Relaxed structures: F-43m SiGe(110) on Fm-3m PbTe(110)

3 cells of SiGe(110) on 2 of PbTe(110), with [1-1-2] along [001]; the film is strained by −3.9% and −3.9% in the plane and +2.9% along its normal. The learned potential PET-MAD placed the film on the substrate, for up to three pairs of terminations. DFT then relaxed up to 6 Å on each side of the interface, with the rest of the substrate held and the rest of the film rigid, and the same atoms of each slab alone.

The interface (Ge36H6Pb20Si36Te20), relaxed in r2SCAN+rVV10:
118
Lattice="0 6.5078 0 -9.2034 0 0 0 0 60.48" pbc="T T F"
Te -6.905 6.439 6.915
Te -2.303 6.439 6.915
Pb -6.904 3.416 7.092
Pb -2.302 3.416 7.092
Pb -4.602 6.506 9.023
Pb 0 6.506 9.023
Te -4.604 3.228 9.145
Te -0.003 3.228 9.145
Te -6.902 0 11.556
Te -2.301 0 11.556
Pb -6.902 3.254 11.556
Pb -2.301 3.254 11.556
Pb -4.602 0 13.857
Pb 0 0 13.857
Te -4.602 3.254 13.857
Te 0 3.254 13.857
Te -6.902 0 16.158
Te -2.301 0 16.158
Pb -6.902 3.254 16.158
Pb -2.301 3.254 16.158
Pb -4.602 0 18.459
Pb 0 0 18.459
Te -4.602 3.254 18.459
Te 0 3.254 18.459
Te -6.902 0 20.76
Te -2.301 0 20.76
Pb -6.902 3.254 20.76
Pb -2.301 3.254 20.76
Pb -4.602 0 23.061
Pb 0 0 23.061
Te -4.602 3.254 23.061
Te 0 3.254 23.061
Pb -6.941 3.235 25.146
Te -2.306 6.385 25.117
Te -6.894 0.126 25.335
Pb -2.376 3.277 25.552
Pb -4.295 0.578 27.491
Te -4.805 3.687 27.915
Te -1.274 1.327 28.105
Pb -8.525 5.199 28.188
Si -7.165 0.287 30.045
Ge -7.65 2.625 30.047
Si -3.799 4.551 30.128
Ge -1.451 4.693 30.082
Ge -4.834 0.134 30.328
Si -0.778 2.453 30.304
Si -6.975 3.526 32.133
Si -3.931 1.296 32.188
Ge -1.594 1.333 32.22
Ge -4.637 3.538 32.164
Si -0.859 5.626 32.185
Ge -7.708 5.765 32.188
Si -6.988 0.283 34.193
Ge -4.66 0.293 34.223
Si -0.84 2.417 34.195
Ge -7.702 2.513 34.183
Si -3.896 4.587 34.175
Ge -1.566 4.635 34.219
Si -3.906 1.354 36.204
Ge -1.574 1.401 36.205
Si -6.974 3.523 36.204
Ge -4.642 3.571 36.205
Ge -7.71 5.74 36.205
Si -0.838 5.693 36.204
Si -6.974 0.27 38.215
Ge -4.642 0.317 38.216
Si -0.838 2.439 38.215
Ge -7.71 2.486 38.216
Si -3.906 4.608 38.215
Ge -1.574 4.655 38.216
Si -3.906 1.354 40.226
Ge -1.574 1.401 40.227
Si -6.974 3.523 40.226
Ge -4.642 3.571 40.227
Ge -7.71 5.74 40.227
Si -0.838 5.693 40.226
Si -6.974 0.27 42.237
Ge -4.642 0.317 42.237
Si -0.838 2.439 42.237
Ge -7.71 2.486 42.237
Si -3.906 4.608 42.237
Ge -1.574 4.655 42.237
Si -3.906 1.354 44.248
Ge -1.574 1.401 44.248
Si -6.974 3.523 44.248
Ge -4.642 3.571 44.248
Ge -7.71 5.74 44.248
Si -0.838 5.693 44.248
Si -6.974 0.27 46.259
Ge -4.642 0.317 46.259
Si -0.838 2.439 46.259
Ge -7.71 2.486 46.259
Si -3.906 4.608 46.259
Ge -1.574 4.655 46.259
Si -3.905 1.355 48.265
Ge -1.571 1.401 48.263
Si -6.973 3.525 48.265
Ge -4.639 3.57 48.263
Ge -7.707 5.739 48.263
Si -0.838 5.694 48.265
Si -6.975 0.264 50.273
Ge -4.635 0.319 50.271
Si -0.84 2.433 50.273
Ge -7.702 2.489 50.271
Si -3.907 4.603 50.273
Ge -1.567 4.658 50.271
Si -3.908 1.354 52.279
Ge -1.577 1.395 52.27
Si -6.975 3.523 52.279
Ge -4.645 3.564 52.27
Ge -7.713 5.733 52.27
Si -0.84 5.692 52.279
H -4.456 0.582 53.431
H -7.524 2.751 53.431
H -1.389 4.92 53.431
H -7.16 0.01 53.469
H -1.025 2.179 53.469
H -4.093 4.348 53.469

The strained slab of F-43m SiGe(110) alone (Ge36H6Si36), relaxed in r2SCAN+rVV10:
78
Lattice="0 6.5078 0 -9.2034 0 0 0 0 38.4" pbc="T T F"
Ge -4.558 0.502 7.355
Ge -7.626 2.671 7.355
Ge -1.491 4.84 7.355
Si -6.765 0.63 8.226
Si -0.629 2.8 8.226
Si -3.697 4.969 8.226
Si -4.034 1.249 9.648
Si -7.102 3.419 9.648
Si -0.966 5.588 9.648
Ge -1.668 1.349 9.774
Ge -4.736 3.518 9.775
Ge -7.804 5.688 9.774
Ge -4.73 0.274 11.732
Ge -7.798 2.443 11.732
Ge -1.662 4.612 11.732
Si -7.07 0.209 11.789
Si -0.935 2.378 11.789
Si -4.002 4.548 11.79
Si -4.011 1.29 13.774
Ge -1.679 1.337 13.774
Si -7.078 3.459 13.774
Ge -4.746 3.507 13.774
Si -0.943 5.628 13.774
Ge -7.814 5.676 13.774
Si -7.078 0.205 15.785
Ge -4.746 0.253 15.785
Ge -7.814 2.422 15.785
Si -0.943 2.374 15.785
Si -4.011 4.544 15.785
Ge -1.679 4.591 15.785
Si -4.011 1.29 17.796
Ge -1.679 1.337 17.796
Si -7.078 3.459 17.796
Ge -4.746 3.507 17.796
Si -0.943 5.628 17.796
Ge -7.814 5.676 17.796
Si -7.078 0.205 19.807
Ge -4.746 0.253 19.807
Ge -7.814 2.422 19.807
Si -0.943 2.374 19.807
Si -4.011 4.544 19.807
Ge -1.679 4.591 19.807
Si -4.011 1.29 21.818
Ge -1.679 1.337 21.818
Si -7.078 3.459 21.818
Ge -4.746 3.507 21.818
Si -0.943 5.628 21.818
Ge -7.814 5.676 21.818
Si -7.078 0.205 23.829
Ge -4.746 0.253 23.829
Ge -7.814 2.422 23.829
Si -0.943 2.374 23.829
Si -4.011 4.544 23.829
Ge -1.679 4.591 23.829
Si -4.01 1.291 25.835
Ge -1.675 1.337 25.833
Si -7.078 3.46 25.835
Ge -4.743 3.506 25.833
Si -0.942 5.63 25.835
Ge -7.811 5.675 25.833
Si -7.08 0.2 27.843
Ge -4.739 0.255 27.84
Ge -7.807 2.424 27.84
Si -0.944 2.369 27.843
Si -4.012 4.539 27.843
Ge -1.671 4.594 27.84
Si -4.012 1.289 29.849
Ge -1.682 1.331 29.839
Si -7.08 3.459 29.849
Ge -4.75 3.5 29.839
Si -0.944 5.628 29.849
Ge -7.818 5.669 29.839
H -4.561 0.517 31
H -1.129 2.115 31.039
H -7.629 2.687 31
H -4.197 4.284 31.039
H -1.493 4.856 31
H -7.265 6.453 31.039
